Relaxed structures from a DFT study of CH3CH(CH2)NC(CH3)NCH(CH3)CH3 adsorbed on Al/Co-terminated CoAl(110)

They can include metastable forms and reference structures, such as a clean host or a free molecule. Learned potentials proposed many of the starting structures, and made any amorphous part.

A slab (Al56C8Co56H16N2), relaxed in rev-vdW-DF2 with the first 56 atoms held:
138
Lattice="13.9062 0 0 -4.6354 11.472 0 0 0 25" pbc="T T F"
Al 0 0 6
Al 6.953 0 6
Co 4.635 0.819 6
Co 11.589 0.819 6
Al 2.318 1.639 6
Al 9.271 1.639 6
Co 0 2.458 6
Co 6.953 2.458 6
Al 4.635 3.278 6
Al 11.589 3.278 6
Co 2.318 4.097 6
Co 9.271 4.097 6
Al 0 4.917 6
Al 6.953 4.917 6
Co -2.318 5.736 6
Co 4.635 5.736 6
Al 2.318 6.555 6
Al 9.271 6.555 6
Co 0 7.375 6
Co 6.953 7.375 6
Al -2.318 8.194 6
Al 4.635 8.194 6
Co 2.318 9.014 6
Co 9.271 9.014 6
Al 0 9.833 6
Al 6.953 9.833 6
Co -2.318 10.653 6
Co 4.635 10.653 6
Al 3.477 0 8.007
Al 10.43 0 8.007
Co 1.159 0.819 8.007
Co 8.112 0.819 8.007
Al 5.794 1.639 8.007
Al 12.747 1.639 8.007
Co 3.477 2.458 8.007
Co 10.43 2.458 8.007
Al 1.159 3.278 8.007
Al 8.112 3.278 8.007
Co -1.159 4.097 8.007
Co 5.794 4.097 8.007
Al 3.477 4.917 8.007
Al 10.43 4.917 8.007
Co 1.159 5.736 8.007
Co 8.112 5.736 8.007
Al -1.159 6.555 8.007
Al 5.794 6.555 8.007
Co 3.477 7.375 8.007
Co 10.43 7.375 8.007
Al 1.159 8.194 8.007
Al 8.112 8.194 8.007
Co -1.159 9.014 8.007
Co 5.794 9.014 8.007
Al -3.477 9.833 8.007
Al 3.477 9.833 8.007
Co 1.159 10.653 8.007
Co 8.112 10.653 8.007
Al 0.015 0.004 10.008
Co 4.638 0.817 9.993
Co 11.586 0.814 10.018
Al 2.331 1.645 9.998
Al 9.273 1.638 10.034
Co 0.011 2.473 9.975
Co 6.951 2.452 9.993
Al 4.634 3.273 10.014
Al 11.59 3.285 10.001
Co 2.317 4.101 9.988
Co 9.278 4.079 9.999
Al -0.004 4.922 10.034
Al 6.949 4.909 9.993
Co -2.31 5.737 9.996
Co 4.623 5.728 9.977
Al 2.308 6.554 10.007
Al 9.269 6.556 10.015
Co -0.003 7.378 9.998
Co 6.957 7.39 10.014
Al -2.321 8.201 10.006
Al 4.629 8.189 10.019
Co 2.316 9.011 9.996
Co 9.238 9.033 10.05
Al 0 9.833 10.018
Al 6.951 9.844 10.043
Co 4.642 10.638 10.013
Co -2.313 10.657 9.99
Al 2.318 11.466 10.005
Co 8.074 0.802 11.935
Co 1.214 0.86 11.916
Co 3.472 2.449 11.937
Co 5.801 4.087 11.933
Co 1.166 5.75 11.948
Co 8.07 5.711 11.913
Co 3.446 7.347 11.929
Co 10.441 7.412 11.931
Co -1.174 9.011 11.94
Co 1.169 10.661 11.938
Al 12.816 1.665 11.96
Co 10.464 2.538 11.991
Co -1.208 4.115 11.973
Al 5.759 6.52 12.03
Co 5.803 9.053 11.983
Co 8.107 10.709 12.029
Al 5.779 1.643 12.139
Al 1.169 3.306 12.109
Al 8.108 3.266 12.111
Al 3.479 4.895 12.125
Al 10.385 4.994 12.078
Al -1.157 6.561 12.146
Al 1.144 8.21 12.136
Al 3.473 9.812 12.126
Al -3.473 9.859 12.095
Al -1.142 11.462 12.137
Al 10.364 0.03 12.179
Al 8.119 8.115 12.226
N 6.953 8.87 13.64
N 7.077 11.317 13.646
C 11.721 2.347 13.669
H 10.601 2.546 13.8
C 7.697 10.085 13.907
H 12.191 3.206 14.187
H 5.677 7.387 14.289
C 12.052 1.056 14.457
H 13.134 1.062 14.675
C 6.336 8.119 14.794
H 9.334 9.074 14.866
H 9.487 10.839 14.882
H 8.013 6.739 14.987
H 4.734 9.573 15.014
C 8.771 10.011 14.974
H 10.185 0.971 15.565
C 7.316 7.296 15.634
C 5.429 8.999 15.645
C 11.265 1.033 15.771
H 8.345 10.033 15.991
H 6.744 6.559 16.22
H 11.463 1.958 16.332
H 7.897 7.902 16.342
H 4.836 8.371 16.327
H 6.005 9.703 16.262
H 11.549 0.183 16.406

A slab (Al56C8Co56H16N2), relaxed in rev-vdW-DF2 with the first 56 atoms held:
138
Lattice="13.9062 0 0 -4.6354 11.472 0 0 0 25" pbc="T T F"
Al 0 0 6
Al 6.953 0 6
Co 4.635 0.819 6
Co 11.589 0.819 6
Al 2.318 1.639 6
Al 9.271 1.639 6
Co 0 2.458 6
Co 6.953 2.458 6
Al 4.635 3.278 6
Al 11.589 3.278 6
Co 2.318 4.097 6
Co 9.271 4.097 6
Al 0 4.917 6
Al 6.953 4.917 6
Co -2.318 5.736 6
Co 4.635 5.736 6
Al 2.318 6.555 6
Al 9.271 6.555 6
Co 0 7.375 6
Co 6.953 7.375 6
Al -2.318 8.194 6
Al 4.635 8.194 6
Co 2.318 9.014 6
Co 9.271 9.014 6
Al 0 9.833 6
Al 6.953 9.833 6
Co -2.318 10.653 6
Co 4.635 10.653 6
Al 3.477 0 8.007
Al 10.43 0 8.007
Co 1.159 0.819 8.007
Co 8.112 0.819 8.007
Al 5.794 1.639 8.007
Al 12.747 1.639 8.007
Co 3.477 2.458 8.007
Co 10.43 2.458 8.007
Al 1.159 3.278 8.007
Al 8.112 3.278 8.007
Co -1.159 4.097 8.007
Co 5.794 4.097 8.007
Al 3.477 4.917 8.007
Al 10.43 4.917 8.007
Co 1.159 5.736 8.007
Co 8.112 5.736 8.007
Al -1.159 6.555 8.007
Al 5.794 6.555 8.007
Co 3.477 7.375 8.007
Co 10.43 7.375 8.007
Al 1.159 8.194 8.007
Al 8.112 8.194 8.007
Co -1.159 9.014 8.007
Co 5.794 9.014 8.007
Al -3.477 9.833 8.007
Al 3.477 9.833 8.007
Co 1.159 10.653 8.007
Co 8.112 10.653 8.007
Co 4.633 0.821 9.989
Co 11.587 0.86 10.049
Al 2.324 1.64 9.997
Al 9.264 1.625 10.003
Co -0.016 2.455 10.018
Co 6.939 2.452 9.973
Al 4.642 3.284 10.028
Co 2.329 4.105 9.979
Co 9.28 4.099 10.017
Al 0.004 4.917 10.02
Al 6.949 4.92 10.001
Co -2.307 5.722 10.017
Co 4.636 5.731 9.996
Al 2.317 6.558 10.005
Al 9.268 6.556 10.034
Co 0 7.372 9.996
Co 6.962 7.372 10.002
Al -2.315 8.194 10.005
Al 4.633 8.201 10.015
Co 2.313 9.012 9.994
Co 9.275 9.014 9.991
Al -0.004 9.832 10.017
Al 6.956 9.844 10.007
Co -2.315 10.65 9.987
Co 4.631 10.652 9.99
Al -4.635 11.469 10.017
Al 2.306 11.461 9.998
Al 11.588 3.286 10.052
Co 1.185 0.83 11.915
Co 8.059 0.78 11.912
Co 3.483 2.453 11.933
Co 1.182 5.754 11.932
Co 3.443 7.381 11.932
Co 10.453 7.409 11.934
Co -1.176 9.01 11.939
Co 5.802 9.049 11.935
Co 1.161 10.654 11.938
Co 8.1 10.662 11.94
Co 10.38 2.484 12.014
Al 8.068 3.223 11.954
Al 1.194 3.294 12.019
Co -1.174 4.091 12.018
Co 5.808 4.15 11.981
Co 8.021 5.743 11.988
Al 10.418 0.011 12.087
Al 5.773 1.634 12.112
Al 3.489 4.919 12.13
Al -1.149 6.555 12.12
Al 5.737 6.629 12.081
Al 1.14 8.211 12.138
Al 8.114 8.211 12.111
Al 3.475 9.819 12.14
Al -3.486 9.856 12.129
Al -1.153 11.459 12.125
Al 10.423 4.994 12.17
Al 12.816 1.614 12.277
N 10.114 3.659 13.621
N 12.467 2.962 13.71
C 7.753 4.489 13.656
H 7.942 5.615 13.779
C 11.056 2.652 13.887
H 6.79 4.342 14.182
C 8.869 3.761 14.444
H 1.367 3.483 14.488
H 9.755 1.135 14.741
H 0.83 1.795 14.745
H 8.507 2.748 14.693
H -0.245 5.375 14.715
H 11.491 0.814 14.92
C 10.727 1.606 14.942
C -0.752 3.288 15.012
C 0.698 2.835 15.082
H -1.914 5.124 15.284
C -0.879 4.766 15.379
H 9.523 5.548 15.488
C 9.189 4.527 15.733
H 12.62 2.706 15.781
H 10.696 2.019 15.964
H 1.049 2.91 16.123
H 9.979 4.035 16.319
H 8.287 4.594 16.357
H -0.549 4.928 16.418

A slab (Al56C8Co56H16N2), relaxed in rev-vdW-DF2 with the first 56 atoms held:
138
Lattice="13.9062 0 0 -4.6354 11.472 0 0 0 25" pbc="T T F"
Al 0 0 6
Al 6.953 0 6
Co 4.635 0.819 6
Co 11.589 0.819 6
Al 2.318 1.639 6
Al 9.271 1.639 6
Co 0 2.458 6
Co 6.953 2.458 6
Al 4.635 3.278 6
Al 11.589 3.278 6
Co 2.318 4.097 6
Co 9.271 4.097 6
Al 0 4.917 6
Al 6.953 4.917 6
Co -2.318 5.736 6
Co 4.635 5.736 6
Al 2.318 6.555 6
Al 9.271 6.555 6
Co 0 7.375 6
Co 6.953 7.375 6
Al -2.318 8.194 6
Al 4.635 8.194 6
Co 2.318 9.014 6
Co 9.271 9.014 6
Al 0 9.833 6
Al 6.953 9.833 6
Co -2.318 10.653 6
Co 4.635 10.653 6
Al 3.477 0 8.007
Al 10.43 0 8.007
Co 1.159 0.819 8.007
Co 8.112 0.819 8.007
Al 5.794 1.639 8.007
Al 12.747 1.639 8.007
Co 3.477 2.458 8.007
Co 10.43 2.458 8.007
Al 1.159 3.278 8.007
Al 8.112 3.278 8.007
Co -1.159 4.097 8.007
Co 5.794 4.097 8.007
Al 3.477 4.917 8.007
Al 10.43 4.917 8.007
Co 1.159 5.736 8.007
Co 8.112 5.736 8.007
Al -1.159 6.555 8.007
Al 5.794 6.555 8.007
Co 3.477 7.375 8.007
Co 10.43 7.375 8.007
Al 1.159 8.194 8.007
Al 8.112 8.194 8.007
Co -1.159 9.014 8.007
Co 5.794 9.014 8.007
Al -3.477 9.833 8.007
Al 3.477 9.833 8.007
Co 1.159 10.653 8.007
Co 8.112 10.653 8.007
Co 4.638 0.815 9.993
Co 11.578 0.812 10.022
Al 2.327 1.64 10.003
Al 9.271 1.641 10.032
Co 0.007 2.463 9.985
Co 6.953 2.452 9.993
Al 4.637 3.271 10.013
Al 11.596 3.282 10.002
Co 2.322 4.098 9.987
Co 9.282 4.082 10.004
Al 0.005 4.923 10.023
Al 6.955 4.908 10.001
Co -2.31 5.74 9.994
Co 4.627 5.727 9.978
Al 2.309 6.55 10.006
Al 9.272 6.559 10.01
Co 0 7.378 9.994
Co 6.938 7.391 9.991
Al -2.316 8.202 10.01
Al 4.626 8.189 10.03
Co 2.317 9.008 9.99
Co 9.261 9.04 10.009
Al -0.001 9.833 10.017
Co 4.647 10.639 10.015
Co -2.318 10.656 9.996
Al -4.634 11.469 10.034
Al 2.315 11.466 10.004
Al 6.948 9.839 10.06
Co 1.209 0.847 11.932
Co 8.079 0.79 11.928
Co 3.48 2.445 11.934
Co -1.178 4.134 11.942
Co 5.804 4.081 11.934
Co 1.173 5.743 11.947
Co 8.094 5.723 11.922
Co 3.438 7.334 11.929
Co 10.452 7.4 11.937
Co -1.165 9.013 11.939
Co 1.163 10.654 11.941
Al 12.822 1.639 11.996
Co 10.478 2.528 11.982
Al 5.784 6.507 12.032
Co 8.105 10.628 12.047
Al 10.376 0.015 12.134
Al 5.786 1.635 12.14
Al 1.179 3.3 12.105
Al 8.117 3.263 12.107
Al 3.484 4.889 12.131
Al 10.405 4.982 12.087
Al -1.144 6.565 12.144
Al 8.151 8.145 12.056
Al 1.146 8.201 12.138
Co 5.802 8.957 12.059
Al 3.453 9.812 12.092
Al -3.469 9.857 12.141
Al -1.14 11.462 12.14
C 11.706 2.238 13.685
N 6.958 11.206 13.702
H 10.604 2.554 13.759
N 5.985 9.103 13.989
H 12.222 3.064 14.206
H 4.709 7.528 14.228
C 6.818 10.023 14.438
C 11.851 0.959 14.536
H 7.096 6.702 14.763
H 12.888 0.932 14.915
C 5.392 8.076 14.903
H 9.823 1.032 15.301
C 6.345 7.034 15.498
H 8.323 8.919 15.459
H 3.782 9.426 15.465
C 7.697 9.804 15.646
C 10.851 1.05 15.699
H 5.758 6.147 15.781
H 8.368 10.651 15.817
C 4.495 8.742 15.949
H 10.998 2 16.232
H 10.952 0.238 16.431
H 6.866 7.39 16.396
H 3.921 7.967 16.479
H 7.127 9.616 16.565
H 5.065 9.309 16.7

A slab (Al56C8Co56H16N2), relaxed in rev-vdW-DF2 with the first 56 atoms held:
138
Lattice="13.9062 0 0 -4.6354 11.472 0 0 0 25" pbc="T T F"
Al 0 0 6
Al 6.953 0 6
Co 4.635 0.819 6
Co 11.589 0.819 6
Al 2.318 1.639 6
Al 9.271 1.639 6
Co 0 2.458 6
Co 6.953 2.458 6
Al 4.635 3.278 6
Al 11.589 3.278 6
Co 2.318 4.097 6
Co 9.271 4.097 6
Al 0 4.917 6
Al 6.953 4.917 6
Co -2.318 5.736 6
Co 4.635 5.736 6
Al 2.318 6.555 6
Al 9.271 6.555 6
Co 0 7.375 6
Co 6.953 7.375 6
Al -2.318 8.194 6
Al 4.635 8.194 6
Co 2.318 9.014 6
Co 9.271 9.014 6
Al 0 9.833 6
Al 6.953 9.833 6
Co -2.318 10.653 6
Co 4.635 10.653 6
Al 3.477 0 8.007
Al 10.43 0 8.007
Co 1.159 0.819 8.007
Co 8.112 0.819 8.007
Al 5.794 1.639 8.007
Al 12.747 1.639 8.007
Co 3.477 2.458 8.007
Co 10.43 2.458 8.007
Al 1.159 3.278 8.007
Al 8.112 3.278 8.007
Co -1.159 4.097 8.007
Co 5.794 4.097 8.007
Al 3.477 4.917 8.007
Al 10.43 4.917 8.007
Co 1.159 5.736 8.007
Co 8.112 5.736 8.007
Al -1.159 6.555 8.007
Al 5.794 6.555 8.007
Co 3.477 7.375 8.007
Co 10.43 7.375 8.007
Al 1.159 8.194 8.007
Al 8.112 8.194 8.007
Co -1.159 9.014 8.007
Co 5.794 9.014 8.007
Al -3.477 9.833 8.007
Al 3.477 9.833 8.007
Co 1.159 10.653 8.007
Co 8.112 10.653 8.007
Al 6.961 0 10.017
Co 4.635 0.814 10.003
Al 9.271 1.639 9.993
Co -0.006 2.448 10.007
Co 6.95 2.453 9.99
Al 4.637 3.267 10.008
Al 11.581 3.294 10.002
Co 2.331 4.091 9.977
Co 9.265 4.095 9.985
Al 0.012 4.929 9.983
Al 6.951 4.904 10.007
Co -2.315 5.744 9.985
Co 4.634 5.726 9.986
Al 9.271 6.544 10.001
Al 2.319 6.553 10.01
Co 0.01 7.38 9.994
Co 6.939 7.374 9.986
Al -2.309 8.19 10.012
Al 4.631 8.188 10.004
Co 2.327 9.014 9.996
Co 9.259 9.02 10.007
Al 0.008 9.836 10.01
Al 6.945 9.824 10.045
Co -2.324 10.668 10.007
Co 4.659 10.657 10.017
Co 11.601 0.808 10.055
Al 2.307 1.624 10.05
Al 9.258 11.464 10.06
Co 8.17 0.807 11.929
Co 3.507 2.456 11.947
Co 10.397 2.458 11.907
Co 5.794 4.059 11.934
Co -1.119 4.174 11.892
Co 1.156 5.733 11.93
Co 8.131 5.679 11.927
Co 10.443 7.317 11.928
Co 3.48 7.351 11.917
Co -1.111 9.008 11.935
Co 1.181 10.628 11.945
Al 1.197 3.295 12.025
Co 5.766 8.909 11.985
Co 1.089 0.724 12.064
Al 5.829 1.605 12.13
Al 12.694 1.792 12.095
Al 8.103 3.254 12.137
Al 3.479 4.913 12.125
Al 10.449 4.886 12.129
Al 5.815 6.485 12.086
Al -1.147 6.581 12.143
Al 8.127 8.069 12.083
Al 1.189 8.18 12.14
Al -3.397 9.728 12.071
Al 3.522 9.848 12.095
Co 8.196 10.44 12.084
Al -1.157 11.464 12.133
Al 10.518 0.034 12.23
N -0.244 1.053 13.598
N 7.179 10.935 13.725
C 5.283 9.319 13.925
C 8.537 11.215 13.927
H 0.151 2.983 14.187
H 4.423 9.967 14.216
H 5.051 8.355 14.407
C 6.53 9.899 14.599
H 2.195 1.587 14.742
C 0.061 2.01 14.723
H 7.23 9.061 14.75
H -3.508 10.616 14.805
H 9.15 9.365 14.92
C 9.327 10.446 14.97
H 11.849 2.338 15.109
C 1.384 1.8 15.457
C 12.781 2.165 15.67
H 5.538 11.415 15.797
H 1.643 2.727 15.992
C 6.169 10.526 15.95
H 9.087 10.784 15.992
H 1.339 0.991 16.198
H 12.645 1.283 16.311
H -0.954 3.03 16.328
H 5.599 9.795 16.543
H 7.049 10.819 16.537
